Relaxed crystal structures

KLiBe2F6 (C2/c), relaxed in r2SCAN:
{"group": "C2/c", "cell": {"a": 9.551, "b": 9.291, "c": 5.125, "beta": 103.48}, "sites": [["K", "4e", 0, 0.3009, 0.25], ["Li", "4e", 0, 0.9144, 0.25], ["Be", "8f", 0.2809, 0.0853, 0.1963], ["F", "8f", 0.1178, 0.0679, 0.125], ["F", "8f", 0.3444, 0.2337, 0.26], ["F", "8f", 0.3417, 0.0117, 0.963]]}

K2LiAlF6 (R-3m), relaxed in r2SCAN:
{"group": "R-3m", "cell": {"a": 5.587, "c": 27.424}, "sites": [["K", "6c", 0, 0, 0.1277], ["K", "6c", 0, 0, 0.2814], ["Li", "6c", 0, 0, 0.4033], ["Al", "3a", 0, 0, 0], ["Al", "3b", 0, 0, 0.5], ["F", "18h", 0.1493, -0.1493, 0.4606], ["F", "18h", 0.1791, -0.1791, 0.6288]]}

KLi2AlF6 (R-3), relaxed in r2SCAN:
{"group": "R-3", "cell": {"a": 4.982, "c": 18.18}, "sites": [["K", "3b", 0, 0, 0.5], ["Al", "3a", 0, 0, 0], ["Li", "6c", 0, 0, 0.3236], ["F", "18f", 0.3005, -0.0058, 0.0549]]}

KLi2AlF6 (C2/m), relaxed in r2SCAN:
{"group": "C2/m", "cell": {"a": 4.969, "b": 8.647, "c": 7.2, "beta": 121.16}, "sites": [["K", "2c", 0, 0, 0.5], ["Al", "2a", 0, 0, 0], ["Li", "4g", 0, 0.3304, 0], ["F", "4i", 0.4257, 0, 0.1614], ["F", "8j", 0.9686, 0.1507, 0.1624]]}
